Relaxed structures: F-43m TiCoSb(110) on R-3 Ba2BiSbO6(11-20)

2 cells of TiCoSb(110) on 1 of Ba2BiSbO6(11-20), with [001] along [1-10-1]; the film is strained by +3.9% and +2.5% in the plane and −2.2% along its normal. The learned potential PET-MAD placed the film on the substrate, for up to three pairs of terminations. DFT then relaxed up to 6 Å on each side of the interface, with the rest of the substrate held and the rest of the film rigid, and the same atoms of each slab alone.

The interface (12 Ba, 6 Bi, 22 Co, 36 O, 28 Sb and 22 Ti atoms), relaxed in r2SCAN+rVV10:
126
Lattice="6.0145 0 0 -0.1034 8.5416 0 0 0 53.76" pbc="T T F"
O 5.295 4.296 7.128
O 1.667 0.005 7.197
Bi 3.452 4.273 7.98
Ba 0.333 2.189 8.193
Ba 0.265 6.415 8.234
O 3.272 2.019 8.343
Sb 3.131 0.03 8.406
O 3.193 6.58 8.448
O 4.989 0.059 9.022
O 1.356 4.189 9.931
O 4.432 4.21 9.895
O 2.1 0.081 10.06
O -0.06 6.307 11.063
Ba 2.936 6.304 11.243
Bi 0.088 0.001 11.304
Ba 2.999 2.316 11.257
Sb 5.949 4.313 11.262
O 5.941 2.329 11.495
O 4.415 4.459 12.539
O 1.205 4.488 12.827
O 1.647 8.325 12.784
O 4.451 8.354 13.072
O 3.004 1.977 14.034
Sb 3.007 0 14.322
Ba 5.979 2.129 14.322
Bi 2.956 4.271 14.322
Ba -0.068 6.413 14.322
O 2.907 6.564 14.61
O 1.46 0.188 15.572
O 4.706 4.054 15.817
O 4.264 0.217 15.86
O 1.496 4.083 16.105
O -0.055 6.248 17.067
Bi 0 0 17.355
Ba 2.991 2.142 17.355
Sb -0.052 4.271 17.355
Ba 2.92 6.4 17.355
O 5.966 2.294 17.643
O 4.415 4.459 18.605
O 1.205 4.488 18.893
O 1.647 8.325 18.85
O 4.451 8.354 19.138
O 3.002 1.939 20.206
Bi 2.917 4.276 20.353
Ba -0.074 6.409 20.449
Sb 2.9 8.498 20.386
Ba 5.954 2.09 20.454
O 2.891 6.511 20.584
O 1.445 0.076 21.641
O 4.261 0.066 21.93
O 1.293 4.173 21.938
O 4.435 4.225 22.191
O 0.096 6.241 23.224
Ba 2.94 2.134 23.254
O 0.066 2.222 23.3
Ba 2.916 6.366 23.309
Sb -0.003 4.235 23.459
Bi -0.073 8.523 23.508
O 1.888 8.525 24.648
O 1.773 4.243 24.663
Sb 4.865 4.251 26.238
Sb 4.811 8.522 26.373
Ti 2.084 4.239 26.455
Ti 2.005 8.514 26.459
Co 3.473 2.117 26.617
Co 3.424 6.363 26.615
Co 0.331 4.234 28.309
Sb 1.749 2.106 28.407
Ti 4.804 2.125 28.361
Sb 1.7 6.378 28.404
Ti 4.756 6.36 28.36
Co 0.302 8.502 28.406
Co 3.333 2.11 30.406
Ti 1.794 4.241 30.383
Sb 4.783 4.243 30.375
Co 3.282 6.357 30.406
Ti 1.734 8.511 30.394
Sb 4.715 8.513 30.383
Sb 1.778 2.108 32.399
Ti 4.805 2.105 32.401
Co 0.299 4.232 32.402
Sb 1.726 6.378 32.399
Ti 4.753 6.376 32.401
Co 0.247 8.502 32.402
Co 3.332 2.096 34.421
Ti 1.772 4.24 34.421
Sb 4.76 4.243 34.419
Co 3.28 6.367 34.421
Ti 1.72 8.511 34.421
Sb 4.708 8.514 34.419
Sb 1.778 2.108 36.438
Ti 4.805 2.105 36.44
Co 0.299 4.232 36.44
Sb 1.726 6.378 36.438
Ti 4.753 6.376 36.44
Co 0.247 8.502 36.44
Co 3.332 2.096 38.46
Ti 1.772 4.24 38.459
Sb 4.76 4.243 38.457
Co 3.28 6.367 38.46
Ti 1.72 8.511 38.459
Sb 4.708 8.514 38.457
Sb 1.778 2.108 40.477
Ti 4.805 2.105 40.479
Co 0.299 4.232 40.479
Sb 1.726 6.378 40.477
Ti 4.753 6.376 40.479
Co 0.247 8.502 40.479
Co 3.338 2.097 42.459
Ti 1.778 4.241 42.467
Sb 4.769 4.242 42.505
Co 3.286 6.367 42.459
Ti 1.727 8.512 42.467
Sb 4.717 8.513 42.505
Sb 1.777 2.108 44.454
Co 0.359 4.231 44.506
Sb 1.726 6.378 44.454
Co 0.307 8.502 44.506
Ti 4.793 2.103 44.562
Ti 4.741 6.373 44.562
Co 3.404 2.098 46.312
Ti 1.851 4.24 46.346
Co 3.353 6.368 46.312
Ti 1.8 8.511 46.346
Sb 4.84 4.247 46.657
Sb 4.788 8.518 46.657

The strained slab of F-43m TiCoSb(110) alone (22 Co, 22 Sb and 22 Ti atoms), relaxed in r2SCAN+rVV10:
66
Lattice="6.0145 0 0 -0.1034 8.5416 0 0 0 33.6" pbc="T T F"
Sb 4.96 4.236 6.548
Sb 4.908 8.507 6.548
Co 3.444 2.091 6.925
Ti 1.951 4.233 6.896
Co 3.392 6.362 6.925
Ti 1.899 8.504 6.896
Ti 4.832 2.091 8.664
Co 0.435 4.221 8.71
Ti 4.781 6.362 8.664
Co 0.384 8.492 8.71
Sb 1.814 2.096 8.788
Sb 1.762 6.367 8.788
Sb 4.839 4.23 10.726
Sb 4.788 8.501 10.726
Co 3.393 2.085 10.768
Ti 1.866 4.229 10.765
Co 3.341 6.356 10.768
Ti 1.814 8.499 10.765
Sb 1.842 2.095 12.76
Ti 4.868 2.092 12.762
Co 0.362 4.219 12.763
Sb 1.79 6.366 12.76
Ti 4.816 6.363 12.762
Co 0.311 8.49 12.763
Co 3.395 2.084 14.782
Ti 1.835 4.228 14.782
Sb 4.823 4.23 14.78
Co 3.344 6.354 14.782
Ti 1.783 8.499 14.782
Sb 4.771 8.501 14.78
Sb 1.842 2.095 16.799
Ti 4.868 2.092 16.801
Co 0.362 4.219 16.801
Sb 1.79 6.366 16.799
Ti 4.816 6.363 16.801
Co 0.311 8.49 16.801
Co 3.395 2.084 18.821
Ti 1.835 4.228 18.82
Sb 4.823 4.23 18.818
Co 3.344 6.354 18.821
Ti 1.783 8.499 18.82
Sb 4.771 8.501 18.818
Sb 1.842 2.095 20.838
Ti 4.868 2.092 20.84
Co 0.362 4.219 20.84
Sb 1.79 6.366 20.838
Ti 4.816 6.363 20.84
Co 0.311 8.49 20.84
Co 3.401 2.084 22.82
Ti 1.842 4.228 22.828
Co 3.35 6.355 22.82
Ti 1.79 8.499 22.828
Sb 4.832 4.229 22.866
Sb 4.781 8.5 22.866
Sb 1.841 2.095 24.815
Sb 1.789 6.366 24.815
Ti 4.856 2.09 24.923
Co 0.422 4.219 24.867
Ti 4.804 6.361 24.923
Co 0.37 8.49 24.867
Co 3.468 2.085 26.673
Ti 1.915 4.227 26.707
Co 3.416 6.356 26.673
Ti 1.863 8.498 26.707
Sb 4.903 4.235 27.018
Sb 4.851 8.505 27.018

The interface (12 Ba, 6 Bi, 22 Co, 36 O, 28 Sb and 22 Ti atoms), relaxed in r2SCAN+rVV10:
126
Lattice="6.0145 0 0 -0.1034 8.5416 0 0 0 53.76" pbc="T T F"
O 0.68 4.296 6.999
O 4.237 8.514 7.038
Bi 2.514 4.289 7.874
Ba 5.656 2.16 7.971
Ba 5.61 6.386 8.048
O 2.742 2.007 8.18
Sb 2.897 0.021 8.267
O 2.642 6.573 8.331
O 1.027 0.048 8.847
O 4.695 4.133 9.577
O 3.909 0.083 9.934
O 1.593 4.222 9.855
O -0.076 6.296 10.858
Bi 5.972 0.004 11.101
Ba 2.975 2.303 11.088
Sb 5.953 4.305 11.056
Ba 2.892 6.33 11.11
O 0.01 2.326 11.318
O 4.415 4.459 12.334
O 1.205 4.488 12.621
O 1.647 8.325 12.579
O 4.451 8.354 12.867
O 3.004 1.977 13.829
Sb 3.007 0 14.117
Ba 5.979 2.129 14.117
Bi 2.956 4.271 14.117
Ba -0.068 6.413 14.117
O 2.907 6.564 14.404
O 1.46 0.188 15.367
O 4.706 4.054 15.612
O 4.264 0.217 15.654
O 1.496 4.083 15.9
O -0.055 6.248 16.862
Bi 0 0 17.15
Ba 2.991 2.142 17.15
Sb -0.052 4.271 17.15
Ba 2.92 6.4 17.15
O 5.966 2.294 17.438
O 4.415 4.459 18.4
O 1.647 8.325 18.645
O 1.205 4.488 18.687
O 4.451 8.354 18.933
O 2.96 1.967 19.924
Bi 2.852 4.247 20.144
Ba 5.895 1.994 20.219
Ba 5.913 6.501 20.206
Sb 2.884 8.52 20.2
O 2.92 6.521 20.402
O 1.475 0.077 21.45
O 1.125 4.138 21.61
O 4.247 0.201 21.755
O 4.238 3.869 22.305
O 5.512 6.259 22.815
Ba 2.7 6.421 23.035
Ba 2.692 1.96 23.077
Sb 5.867 4.37 23.255
Bi 5.479 8.369 23.955
O 4.71 1.784 25.017
O 0.787 6.889 25.137
O 5.114 4.734 25.469
Co 3.885 0.356 26.117
Ti 5.219 2.97 26.313
Sb 2.061 2.58 26.407
Ti 5.376 6.525 26.36
Sb 2.397 6.888 26.619
Co 3.529 4.711 26.708
Sb 5.217 0.43 28.315
Ti 2.189 0.515 28.433
Co 0.624 6.865 28.416
Co 0.591 2.575 28.497
Ti 2.092 4.683 28.478
Sb 5.146 4.727 28.625
Co 3.679 0.465 30.426
Ti 5.159 2.54 30.477
Sb 2.172 2.583 30.494
Co 3.576 4.739 30.547
Sb 2.13 6.87 30.478
Ti 5.115 6.903 30.488
Ti 2.18 0.455 32.498
Sb 5.206 0.452 32.496
Co 0.619 2.599 32.498
Ti 2.128 4.725 32.498
Sb 5.154 4.723 32.496
Co 0.568 6.87 32.498
Co 3.652 0.464 34.517
Sb 2.173 2.587 34.515
Ti 5.161 2.59 34.517
Co 3.601 4.734 34.517
Sb 2.121 6.858 34.515
Ti 5.109 6.861 34.517
Ti 2.18 0.455 36.537
Sb 5.206 0.452 36.535
Co 0.619 2.599 36.537
Ti 2.128 4.725 36.537
Sb 5.154 4.723 36.535
Co 0.568 6.87 36.537
Co 3.652 0.464 38.556
Sb 2.173 2.587 38.554
Ti 5.161 2.59 38.556
Co 3.601 4.734 38.556
Sb 2.121 6.858 38.554
Ti 5.109 6.861 38.556
Ti 2.18 0.455 40.575
Sb 5.206 0.452 40.573
Co 0.619 2.599 40.576
Ti 2.128 4.725 40.575
Sb 5.154 4.723 40.573
Co 0.568 6.87 40.576
Co 3.646 0.463 42.555
Sb 2.164 2.588 42.601
Ti 5.154 2.59 42.563
Co 3.595 4.734 42.555
Sb 2.112 6.859 42.601
Ti 5.103 6.861 42.563
Sb 5.207 0.452 44.551
Co 0.56 2.599 44.602
Sb 5.155 4.723 44.551
Co 0.508 6.87 44.602
Ti 2.192 0.457 44.659
Ti 2.14 4.728 44.659
Co 3.58 0.462 46.409
Ti 5.081 2.591 46.442
Co 3.528 4.733 46.409
Ti 5.03 6.861 46.442
Sb 2.093 2.583 46.754
Sb 2.041 6.854 46.754
